Relaxed point defects in Te3Ga3I2Pb (P3m1)

Each is one defect in a periodic cell, named by the atoms that it adds and removes. Nearby atoms may have rearranged, and its site needn't be the most stable one. Unless it was free, the lattice is the bulk crystal's, which may come from another functional.

One interstitial H atom (Ga54HI36Pb18Te54, charge +1), loosely relaxed in r2SCAN+rVV10:
163
Lattice="12.4987 0 0 6.2493 10.8242 0 0 0 40.3107" pbc="T T T"
Ga 2.062 1.199 0.739
Ga 6.253 1.17 1.192
Ga 10.396 1.186 1.192
Ga 4.143 4.835 1.192
Ga 8.327 4.811 1.193
Ga 12.509 4.839 1.193
Ga 6.221 8.409 1.194
Ga 10.447 8.414 1.194
Ga 14.591 8.428 1.187
H 2.06 1.234 2.417
Ga 6.256 1.171 3.622
Ga 10.397 1.184 3.622
Ga 4.145 4.836 3.622
Ga 8.328 4.81 3.618
Ga 12.51 4.849 3.623
Ga 6.218 8.41 3.622
Ga 10.457 8.408 3.623
Ga 14.586 8.425 3.62
Ga 2.061 1.197 4.084
Te 8.324 2.399 4.832
Te 6.24 6.01 4.838
Te 10.411 6.011 4.849
Te 4.217 2.439 4.89
Te 12.422 2.466 4.903
Te 14.581 6.03 4.86
Te 8.343 9.531 4.887
Te 12.51 9.614 4.864
Te 16.661 9.622 4.858
Te 8.34 4.816 8.348
Te 14.589 8.425 8.35
Te 2.089 1.209 8.361
Te 6.259 1.206 8.357
Te 10.418 1.208 8.358
Te 4.172 4.82 8.357
Te 12.505 4.82 8.358
Te 6.255 8.423 8.358
Te 10.425 8.423 8.354
Ga 4.179 2.415 9.577
Ga 8.338 2.416 9.578
Ga 12.5 2.415 9.577
Ga 6.26 6.017 9.576
Ga 10.419 6.019 9.576
Ga 14.589 6.024 9.577
Ga 8.341 9.622 9.576
Ga 12.508 9.626 9.576
Ga 16.669 9.626 9.576
Ga 4.169 2.409 12.009
Ga 8.338 2.41 12.01
Ga 12.506 2.408 12.009
Ga 6.254 6.018 12.009
Ga 10.418 6.017 12.008
Ga 14.59 6.017 12.009
Ga 8.337 9.628 12.008
Ga 12.504 9.629 12.008
Ga 16.671 9.626 12.007
Te 2.088 1.206 13.219
Te 6.253 1.209 13.216
Te 10.422 1.206 13.214
Te 4.173 4.813 13.217
Te 8.335 4.814 13.217
Te 12.504 4.815 13.21
Te 6.255 8.424 13.215
Te 10.42 8.424 13.211
Te 14.587 8.424 13.21
Te 4.166 2.405 16.718
Te 8.331 2.403 16.72
Te 12.498 2.403 16.718
Te 6.25 6.013 16.72
Te 10.416 6.015 16.72
Te 14.58 6.014 16.719
Te 8.329 9.621 16.718
Te 12.499 9.619 16.717
Te 16.665 9.622 16.717
Ga 2.082 1.201 17.934
Ga 6.247 1.2 17.934
Ga 10.415 1.201 17.935
Ga 4.165 4.81 17.934
Ga 8.333 4.809 17.934
Ga 12.498 4.808 17.935
Ga 6.248 8.418 17.935
Ga 10.414 8.42 17.935
Ga 14.582 8.418 17.935
Ga 2.082 1.203 20.364
Ga 6.252 1.205 20.364
Ga 10.418 1.202 20.364
Ga 4.168 4.81 20.364
Ga 8.332 4.811 20.364
Ga 12.502 4.812 20.365
Ga 6.251 8.421 20.365
Ga 10.416 8.418 20.365
Ga 14.582 8.42 20.365
Te 4.166 2.404 21.574
Te 8.337 2.407 21.575
Te 12.5 2.407 21.576
Te 6.249 6.016 21.575
Te 10.416 6.012 21.574
Te 14.586 6.015 21.575
Te 8.335 9.624 21.576
Te 12.498 9.625 21.574
Te 16.666 9.621 21.575
I 6.241 3.602 25.023
I 10.412 3.604 25.012
I 14.577 3.605 25.01
I 4.163 7.213 25.01
I 8.329 7.21 25.013
I 12.492 7.208 25.01
I 10.41 10.819 25.009
I 14.578 10.818 25.012
I 18.744 10.821 25.017
Pb 4.161 2.4 27.106
Pb 8.332 2.401 27.104
Pb 12.498 2.404 27.106
Pb 6.248 6.012 27.105
Pb 10.415 6.011 27.107
Pb 14.579 6.011 27.104
Pb 8.332 9.619 27.105
Pb 12.496 9.617 27.104
Pb 16.663 9.618 27.106
I 2.082 1.201 29.207
I 6.251 1.204 29.202
I 10.415 1.203 29.204
I 4.168 4.812 29.202
I 8.334 4.811 29.204
I 12.502 4.808 29.207
I 6.25 8.417 29.204
I 10.415 8.422 29.206
I 14.585 8.419 29.205
I 6.243 3.604 32.626
I 10.411 3.602 32.62
I 14.577 3.605 32.619
I 4.161 7.209 32.618
I 8.327 7.216 32.621
I 12.494 7.212 32.625
I 10.41 10.821 32.62
I 14.573 10.821 32.618
I 18.742 10.819 32.625
Pb 4.163 2.403 34.693
Pb 8.329 2.402 34.694
Pb 12.494 2.404 34.695
Pb 6.246 6.012 34.695
Pb 10.41 6.01 34.695
Pb 14.578 6.013 34.692
Pb 8.328 9.618 34.695
Pb 12.496 9.617 34.693
Pb 16.658 9.617 34.693
I 2.084 1.203 36.822
I 6.254 1.199 36.804
I 10.411 1.202 36.804
I 4.165 4.817 36.803
I 8.33 4.811 36.81
I 12.5 4.816 36.805
I 6.247 8.417 36.805
I 10.418 8.419 36.806
I 14.579 8.419 36.81
Te 4.215 2.439 40.231
Te 12.422 2.458 40.214
Te 8.337 9.537 40.229
Te 8.321 2.4 40.292
Te 6.238 6.009 40.284
Te 10.416 6.016 40.282
Te 14.577 6.028 40.267
Te 12.505 9.612 40.263
Te 16.671 9.626 40.264

One interstitial H atom (Ga54HI36Pb18Te54, charge -1), loosely relaxed in r2SCAN+rVV10:
163
Lattice="12.4987 0 0 6.2493 10.8242 0 0 0 40.3107" pbc="T T T"
Te 4.141 2.379 0.014
Te 8.307 2.377 0.013
Te 12.474 2.379 0.019
Te 6.222 5.989 0.014
Te 10.391 5.987 0.017
Te 14.555 5.988 0.02
Te 8.307 9.594 0.017
Te 12.472 9.593 0.02
Te 16.633 9.593 0.018
Ga 2.059 1.174 1.242
Ga 6.223 1.175 1.244
Ga 10.389 1.174 1.243
Ga 4.14 4.783 1.244
Ga 8.304 4.782 1.237
Ga 12.472 4.784 1.248
Ga 6.22 8.392 1.243
Ga 10.389 8.39 1.248
Ga 14.552 8.391 1.254
Ga 2.062 1.178 3.672
Ga 6.223 1.168 3.675
Ga 10.391 1.171 3.674
Ga 4.135 4.788 3.675
Ga 8.308 4.785 3.668
Ga 12.478 4.789 3.679
Ga 6.22 8.398 3.674
Ga 10.397 8.393 3.679
Ga 14.553 8.392 3.687
Te 4.144 2.381 4.882
Te 8.307 2.38 4.877
Te 12.475 2.379 4.877
Te 6.225 5.99 4.876
Te 10.389 5.985 4.883
Te 14.559 5.988 4.896
Te 8.309 9.598 4.878
Te 12.474 9.597 4.897
Te 16.638 9.596 4.891
Te 2.11 1.227 8.343
Te 10.436 1.252 8.329
Te 12.522 4.871 8.309
Te 6.3 8.427 8.326
Te 10.466 8.433 8.315
Te 6.277 1.214 8.364
Te 8.337 4.824 8.373
Te 4.176 4.851 8.361
Te 14.634 8.47 8.356
Ga 4.19 2.435 9.536
Ga 12.507 2.477 9.505
Ga 10.444 6.045 9.535
Ga 14.574 6.138 9.504
Ga 8.382 9.614 9.518
Ga 12.584 9.578 9.51
Ga 8.359 2.411 9.575
Ga 6.256 6.051 9.572
Ga 17.467 10.091 9.917
H 0.03 0.019 10.59
Ga 12.477 2.368 11.932
Ga 14.556 5.996 11.934
Ga 8.282 9.638 11.945
Ga 12.465 9.625 11.941
Ga 4.172 2.425 11.964
Ga 8.349 2.403 12.005
Ga 6.247 6.048 12.004
Ga 10.432 6.034 11.969
Ga 16.564 9.571 12.063
Te 2.082 1.217 13.162
Te 6.243 1.207 13.184
Te 10.415 1.22 13.241
Te 4.156 4.825 13.184
Te 8.338 4.826 13.183
Te 12.495 4.802 13.178
Te 6.254 8.425 13.249
Te 10.401 8.435 13.182
Te 14.503 8.381 13.219
Te 4.165 2.405 16.691
Te 8.329 2.406 16.69
Te 12.501 2.404 16.69
Te 6.247 6.011 16.69
Te 10.416 6.014 16.684
Te 14.582 6.01 16.691
Te 8.331 9.625 16.69
Te 12.494 9.625 16.691
Te 16.661 9.62 16.692
Ga 2.083 1.203 17.904
Ga 6.247 1.204 17.904
Ga 10.415 1.204 17.898
Ga 4.165 4.809 17.904
Ga 8.334 4.812 17.899
Ga 12.496 4.81 17.898
Ga 6.249 8.417 17.898
Ga 10.412 8.417 17.899
Ga 14.576 8.416 17.899
Ga 2.084 1.203 20.335
Ga 6.247 1.204 20.336
Ga 10.415 1.203 20.331
Ga 4.166 4.808 20.336
Ga 8.333 4.811 20.332
Ga 12.498 4.809 20.331
Ga 6.249 8.418 20.331
Ga 10.414 8.418 20.331
Ga 14.58 8.418 20.331
Te 4.166 2.405 21.562
Te 8.334 2.407 21.555
Te 12.497 2.405 21.554
Te 6.251 6.015 21.554
Te 10.417 6.014 21.554
Te 14.58 6.014 21.554
Te 8.331 9.622 21.554
Te 12.498 9.621 21.554
Te 16.665 9.622 21.551
I 0.001 0 25.009
I 4.167 -0.001 25.004
I 8.336 -0.001 25.002
I 2.083 3.607 25.004
I 6.25 3.607 25.005
I 10.416 3.609 25.004
I 4.167 7.217 25.002
I 8.334 7.216 25.004
I 12.498 7.216 24.998
Pb 4.17 2.408 27.097
Pb 8.337 2.408 27.095
Pb 12.502 2.409 27.098
Pb 6.253 6.017 27.094
Pb 10.421 6.018 27.096
Pb 14.585 6.017 27.093
Pb 8.338 9.623 27.097
Pb 12.504 9.623 27.094
Pb 16.669 9.624 27.098
I 2.087 1.207 29.193
I 6.258 1.207 29.192
I 10.422 1.21 29.193
I 4.173 4.817 29.192
I 8.339 4.816 29.191
I 12.507 4.815 29.193
I 6.257 8.422 29.193
I 10.424 8.427 29.193
I 14.589 8.424 29.19
I 2.082 3.604 32.619
I 6.244 3.604 32.624
I 10.412 3.603 32.619
I 8.33 7.212 32.62
I 12.495 7.212 32.625
I 16.66 7.21 32.62
I 6.245 10.818 32.624
I 10.412 10.821 32.619
I 14.577 10.82 32.62
Pb 4.164 2.401 34.721
Pb 8.331 2.402 34.719
Pb 12.498 2.403 34.72
Pb 6.248 6.012 34.721
Pb 10.413 6.01 34.72
Pb 14.58 6.01 34.72
Pb 8.332 9.618 34.72
Pb 12.497 9.62 34.721
Pb 16.661 9.617 34.72
I 2.082 1.199 36.813
I 6.251 1.202 36.812
I 10.417 1.202 36.81
I 4.168 4.81 36.811
I 8.333 4.809 36.811
I 12.498 4.809 36.813
I 6.25 8.419 36.811
I 10.415 8.416 36.812
I 14.58 8.416 36.811

One interstitial H atom (Ga54HI36Pb18Te54, atomic moments summing to 0.7 μB), loosely relaxed in r2SCAN+rVV10:
163
Lattice="12.4987 0 0 6.2493 10.8242 0 0 0 40.3107" pbc="T T T"
Te 4.141 2.378 0.031
Te 8.306 2.376 0.033
Te 12.472 2.379 0.036
Te 6.22 5.987 0.034
Te 10.391 5.984 0.031
Te 14.554 5.987 0.034
Te 8.307 9.592 0.035
Te 12.472 9.593 0.032
Te 16.634 9.592 0.032
Ga 2.058 1.174 1.249
Ga 8.305 4.782 1.247
Ga 6.222 1.173 1.251
Ga 10.389 1.172 1.251
Ga 4.137 4.783 1.252
Ga 12.472 4.784 1.253
Ga 6.22 8.392 1.251
Ga 10.391 8.388 1.253
Ga 14.552 8.39 1.257
Ga 2.061 1.175 3.682
Ga 6.223 1.167 3.685
Ga 10.388 1.168 3.685
Ga 4.133 4.785 3.686
Ga 8.305 4.781 3.681
Ga 12.476 4.785 3.688
Ga 6.217 8.393 3.685
Ga 10.395 8.389 3.688
Ga 14.554 8.39 3.693
Te 4.143 2.378 4.894
Te 8.306 2.378 4.892
Te 12.473 2.376 4.89
Te 6.222 5.986 4.891
Te 10.388 5.982 4.897
Te 14.557 5.987 4.909
Te 8.307 9.594 4.89
Te 12.474 9.592 4.909
Te 16.636 9.593 4.906
Te 2.114 1.231 8.337
Te 10.438 1.254 8.326
Te 12.525 4.87 8.318
Te 6.306 8.425 8.321
Te 10.472 8.438 8.323
Te 6.28 1.217 8.363
Te 8.34 4.826 8.372
Te 4.179 4.851 8.363
Te 14.66 8.483 8.394
Ga 4.193 2.435 9.535
Ga 12.511 2.468 9.5
Ga 10.443 6.045 9.533
Ga 14.579 6.131 9.501
Ga 8.381 9.622 9.507
Ga 12.586 9.588 9.507
Ga 8.362 2.414 9.569
Ga 6.259 6.052 9.568
Ga 17.466 10.088 9.906
H 0.025 0.011 10.608
Ga 12.481 2.359 11.938
Ga 14.557 5.998 11.942
Ga 8.271 9.65 11.944
Ga 12.463 9.63 11.946
Ga 4.172 2.425 11.97
Ga 8.347 2.406 12.007
Ga 6.247 6.046 12.006
Ga 10.43 6.036 11.975
Ga 16.561 9.572 12.068
Te 2.085 1.219 13.167
Te 6.244 1.208 13.18
Te 10.412 1.216 13.233
Te 4.156 4.826 13.181
Te 8.339 4.827 13.181
Te 12.495 4.799 13.167
Te 6.248 8.427 13.238
Te 10.394 8.441 13.169
Te 14.5 8.384 13.215
Te 4.165 2.405 16.68
Te 8.328 2.405 16.678
Te 12.497 2.403 16.677
Te 6.246 6.011 16.678
Te 10.415 6.014 16.674
Te 14.579 6.01 16.681
Te 8.33 9.623 16.677
Te 12.495 9.623 16.682
Te 16.66 9.619 16.681
Ga 2.081 1.202 17.893
Ga 6.247 1.203 17.896
Ga 10.413 1.202 17.892
Ga 4.164 4.809 17.896
Ga 8.333 4.811 17.89
Ga 12.495 4.808 17.892
Ga 6.248 8.417 17.892
Ga 10.411 8.417 17.892
Ga 14.577 8.416 17.895
Ga 2.085 1.204 20.329
Ga 6.251 1.204 20.331
Ga 10.417 1.204 20.327
Ga 4.167 4.812 20.33
Ga 8.335 4.813 20.327
Ga 12.499 4.811 20.328
Ga 6.251 8.42 20.327
Ga 10.416 8.419 20.328
Ga 14.581 8.419 20.33
Te 4.167 2.408 21.544
Te 8.335 2.408 21.542
Te 12.5 2.407 21.542
Te 6.252 6.016 21.542
Te 10.417 6.015 21.543
Te 14.582 6.015 21.543
Te 8.334 9.624 21.542
Te 12.499 9.623 21.542
Te 16.666 9.623 21.54
I -0.001 0 24.998
I 4.165 -0.001 24.988
I 8.334 0 24.987
I 2.083 3.605 24.988
I 6.248 3.607 24.991
I 10.416 3.607 24.988
I 4.168 7.218 24.987
I 8.333 7.217 24.988
I 12.499 7.216 24.988
Pb 4.169 2.408 27.091
Pb 8.337 2.409 27.089
Pb 12.502 2.411 27.092
Pb 6.254 6.017 27.09
Pb 10.421 6.018 27.09
Pb 14.587 6.017 27.088
Pb 8.338 9.624 27.091
Pb 12.503 9.625 27.089
Pb 16.667 9.624 27.092
I 2.088 1.21 29.185
I 6.257 1.208 29.185
I 10.423 1.209 29.185
I 4.174 4.818 29.185
I 8.341 4.818 29.184
I 12.507 4.818 29.188
I 6.257 8.424 29.185
I 10.424 8.426 29.186
I 14.588 8.424 29.185
I 2.08 3.604 32.624
I 6.243 3.602 32.63
I 10.411 3.603 32.622
I 8.33 7.211 32.624
I 12.493 7.21 32.627
I 16.66 7.209 32.625
I 10.412 10.82 32.624
I 14.576 10.819 32.624
I 18.743 10.818 32.627
Pb 4.162 2.401 34.722
Pb 8.332 2.402 34.721
Pb 12.497 2.403 34.721
Pb 6.248 6.012 34.721
Pb 10.413 6.008 34.721
Pb 14.578 6.01 34.722
Pb 8.331 9.618 34.722
Pb 12.496 9.618 34.721
Pb 16.661 9.618 34.723
I 2.081 1.201 36.824
I 6.251 1.201 36.818
I 10.419 1.202 36.822
I 4.168 4.811 36.818
I 8.333 4.81 36.822
I 12.498 4.81 36.823
I 6.25 8.42 36.823
I 10.417 8.416 36.821
I 14.58 8.417 36.822
